Relaxed structures: F-43m DyNiSb(110) on Pnma GeSe(001)

3 cells of DyNiSb(110) on 2 of GeSe(001), with [1-1-2] along [010]; the film is strained by +0.0% and −1.8% in the plane and +0.7% along its normal. The learned potential PET-MAD placed the film on the substrate, for up to three pairs of terminations. DFT then relaxed up to 6 Å on each side of the interface, with the rest of the substrate held and the rest of the film rigid, and the same atoms of each slab alone.

The interface (30 Dy, 40 Ge, 30 Ni, 30 Sb and 40 Se atoms), relaxed in r2SCAN+rVV10:
170
Lattice="7.5709 0 0 0 10.9043 0 0 0 60.48" pbc="T T F"
Ge 2.84 0.512 7.716
Ge 6.625 0.512 7.716
Se 2.836 9.196 8.996
Se 6.622 9.196 8.996
Se 0.948 1.534 9.076
Se 4.733 1.534 9.076
Ge 0.944 4.102 9.541
Ge 4.729 4.102 9.541
Ge 0.943 9.579 10.676
Ge 4.728 9.579 10.676
Se 2.836 3.809 11.21
Se 6.622 3.809 11.21
Se 0.948 7.088 11.291
Se 4.733 7.088 11.291
Ge 2.839 1.29 11.862
Ge 6.625 1.29 11.862
Ge 2.841 6.818 12.986
Ge 6.627 6.818 12.986
Se 0.946 1.612 13.548
Se 4.732 1.612 13.548
Se 2.839 9.292 13.651
Se 6.625 9.292 13.651
Ge 0.946 4.108 14.131
Ge 4.732 4.108 14.131
Ge 0.946 9.56 15.353
Ge 4.732 9.56 15.353
Se 2.839 3.84 15.833
Se 6.625 3.84 15.833
Se 0.946 7.064 15.936
Se 4.732 7.064 15.936
Ge 2.839 1.344 16.416
Ge 6.625 1.344 16.416
Ge 2.839 6.796 17.639
Ge 6.625 6.796 17.639
Se 0.946 1.612 18.119
Se 4.732 1.612 18.119
Se 2.839 9.292 18.222
Se 6.625 9.292 18.222
Ge 0.946 4.108 18.702
Ge 4.732 4.108 18.702
Ge 0.946 9.56 19.925
Ge 4.732 9.56 19.925
Se 2.839 3.84 20.404
Se 6.625 3.84 20.404
Se 0.946 7.064 20.508
Se 4.732 7.064 20.508
Ge 2.839 1.344 20.987
Ge 6.625 1.344 20.987
Ge 2.839 6.796 22.21
Ge 6.625 6.796 22.21
Se 0.946 1.612 22.69
Se 4.732 1.612 22.69
Se 2.839 9.292 22.793
Se 6.625 9.292 22.793
Ge 0.946 4.108 23.273
Ge 4.732 4.108 23.273
Ge 0.946 9.56 24.496
Ge 4.732 9.56 24.496
Se 2.839 3.84 24.975
Se 6.625 3.84 24.975
Se 0.872 7.039 24.984
Se 4.696 7.059 25.039
Ge 2.74 1.329 25.632
Ge 6.853 1.382 25.666
Ge 2.75 6.635 26.649
Ge 6.59 6.752 26.709
Se 4.777 1.449 27.219
Se 2.694 9.219 27.271
Se 6.637 9.303 27.301
Se 1.041 1.718 27.407
Ge 4.193 3.468 28.529
Ge 4.655 9.595 28.829
Ge 0.895 9.479 29.058
Se 4.487 6.977 29.231
Se 6.569 3.865 29.296
Se 0.918 6.912 29.53
Ge 6.382 6.01 30.365
Se 4.051 1.744 30.555
Ge 1.925 3.354 30.709
Ge 3.732 7.653 31.474
Dy 5.813 3.435 32.14
Dy 0.813 7.167 32.379
Dy 3.25 10.669 32.383
Sb 0.689 1.624 32.542
Ni 5.663 6.302 32.532
Ni 3.17 2.601 32.613
Sb 5.839 8.989 32.566
Sb 3.238 5.204 32.66
Ni 0.669 9.924 32.688
Sb 6.961 5.321 34.642
Sb 4.455 1.699 34.678
Ni 6.927 2.632 34.666
Ni 1.923 6.229 34.743
Sb 1.949 8.947 34.72
Ni 4.446 9.884 34.717
Dy 1.896 3.486 34.809
Dy 4.473 7.159 34.807
Dy 6.994 10.805 34.789
Dy 5.723 3.513 36.937
Sb 0.657 1.691 36.995
Ni 3.193 2.591 36.982
Sb 3.184 5.324 36.987
Ni 5.717 6.227 36.977
Dy 0.669 7.133 36.954
Sb 5.718 8.969 36.988
Ni 0.677 9.861 36.98
Dy 3.206 10.789 36.954
Sb 4.453 1.689 39.199
Ni 6.974 2.598 39.2
Dy 1.937 3.51 39.2
Sb 6.976 5.324 39.199
Ni 1.926 6.233 39.2
Dy 4.461 7.145 39.2
Sb 1.929 8.959 39.199
Ni 4.45 9.868 39.2
Dy 6.985 10.78 39.2
Sb 0.667 1.689 41.439
Ni 3.188 2.598 41.44
Dy 5.723 3.51 41.44
Sb 3.191 5.324 41.439
Ni 5.712 6.233 41.44
Dy 0.676 7.145 41.44
Sb 5.715 8.959 41.439
Ni 0.665 9.868 41.44
Dy 3.199 10.78 41.44
Sb 4.453 1.689 43.678
Ni 6.974 2.598 43.68
Dy 1.937 3.51 43.68
Sb 6.976 5.324 43.678
Ni 1.926 6.233 43.68
Dy 4.461 7.145 43.68
Sb 1.929 8.959 43.678
Ni 4.45 9.868 43.68
Dy 6.985 10.78 43.68
Sb 0.667 1.689 45.918
Ni 3.188 2.598 45.919
Dy 5.723 3.51 45.919
Sb 3.191 5.324 45.918
Ni 5.712 6.233 45.919
Dy 0.676 7.145 45.919
Sb 5.715 8.959 45.918
Ni 0.665 9.868 45.919
Dy 3.199 10.78 45.919
Sb 4.453 1.689 48.158
Ni 6.974 2.598 48.159
Dy 1.937 3.51 48.159
Sb 6.976 5.324 48.158
Ni 1.926 6.233 48.159
Dy 4.461 7.145 48.159
Sb 1.929 8.959 48.158
Ni 4.45 9.868 48.159
Dy 6.985 10.78 48.159
Sb 0.675 1.681 50.419
Ni 3.169 2.611 50.404
Dy 5.72 3.513 50.398
Sb 3.199 5.316 50.419
Ni 5.692 6.246 50.404
Dy 0.673 7.148 50.398
Sb 5.723 8.951 50.419
Ni 0.645 9.88 50.404
Dy 3.197 10.783 50.398
Ni 6.923 2.634 52.476
Ni 1.875 6.269 52.476
Ni 4.399 9.904 52.476
Sb 4.49 1.648 52.723
Dy 1.975 3.485 52.673
Sb 7.013 5.282 52.723
Dy 4.498 7.12 52.673
Sb 1.966 8.917 52.723
Dy 7.022 10.755 52.673

The strained slab of F-43m DyNiSb(110) alone (30 Dy, 30 Ni and 30 Sb atoms), relaxed in r2SCAN+rVV10:
90
Lattice="7.5709 0 0 0 10.9043 0 0 0 33.6" pbc="T T F"
Sb 0.671 1.724 6.66
Sb 3.194 5.359 6.66
Sb 5.718 8.994 6.66
Dy 5.722 3.558 6.757
Dy 0.674 7.192 6.757
Dy 3.198 10.827 6.757
Ni 3.151 2.67 6.951
Ni 5.675 6.305 6.951
Ni 0.628 9.94 6.951
Sb 4.458 1.735 8.962
Ni 6.918 2.697 8.973
Dy 1.931 3.57 8.97
Sb 6.981 5.37 8.962
Ni 1.871 6.332 8.973
Dy 4.455 7.205 8.97
Sb 1.934 9.005 8.962
Ni 4.395 9.967 8.973
Dy 6.979 10.839 8.97
Sb 0.652 1.753 11.211
Ni 3.185 2.652 11.217
Dy 5.707 3.574 11.205
Sb 3.176 5.388 11.211
Ni 5.709 6.287 11.217
Dy 0.66 7.209 11.205
Sb 5.699 9.023 11.211
Ni 0.661 9.922 11.217
Dy 3.184 10.844 11.205
Sb 4.445 1.748 13.438
Ni 6.966 2.657 13.439
Dy 1.93 3.57 13.439
Sb 6.969 5.383 13.438
Ni 1.919 6.292 13.439
Dy 4.454 7.205 13.439
Sb 1.922 9.018 13.438
Ni 4.443 9.927 13.439
Dy 6.977 10.839 13.439
Sb 0.66 1.748 15.678
Ni 3.181 2.657 15.679
Dy 5.716 3.57 15.679
Sb 3.184 5.383 15.678
Ni 5.705 6.292 15.679
Dy 0.668 7.205 15.679
Sb 5.707 9.018 15.678
Ni 0.657 9.927 15.679
Dy 3.192 10.839 15.679
Sb 4.445 1.748 17.917
Ni 6.966 2.657 17.919
Dy 1.93 3.57 17.919
Sb 6.969 5.383 17.917
Ni 1.919 6.292 17.919
Dy 4.454 7.205 17.919
Sb 1.922 9.018 17.917
Ni 4.443 9.927 17.919
Dy 6.977 10.839 17.919
Sb 0.66 1.748 20.157
Ni 3.181 2.657 20.158
Dy 5.716 3.57 20.159
Sb 3.184 5.383 20.157
Ni 5.705 6.292 20.158
Dy 0.668 7.205 20.159
Sb 5.707 9.018 20.157
Ni 0.657 9.927 20.158
Dy 3.192 10.839 20.159
Sb 4.445 1.748 22.397
Ni 6.966 2.657 22.398
Dy 1.93 3.57 22.398
Sb 6.969 5.383 22.397
Ni 1.919 6.292 22.398
Dy 4.454 7.205 22.398
Sb 1.922 9.018 22.397
Ni 4.443 9.927 22.398
Dy 6.977 10.839 22.398
Ni 3.162 2.67 24.643
Dy 5.713 3.572 24.637
Ni 5.685 6.305 24.643
Dy 0.666 7.207 24.637
Ni 0.638 9.939 24.643
Dy 3.189 10.842 24.637
Sb 0.668 1.741 24.658
Sb 3.192 5.375 24.658
Sb 5.715 9.01 24.658
Ni 6.915 2.693 26.715
Ni 1.868 6.328 26.715
Ni 4.392 9.963 26.715
Dy 1.967 3.544 26.912
Dy 4.491 7.179 26.912
Dy 7.015 10.814 26.912
Sb 4.482 1.707 26.963
Sb 7.006 5.342 26.963
Sb 1.959 8.976 26.963
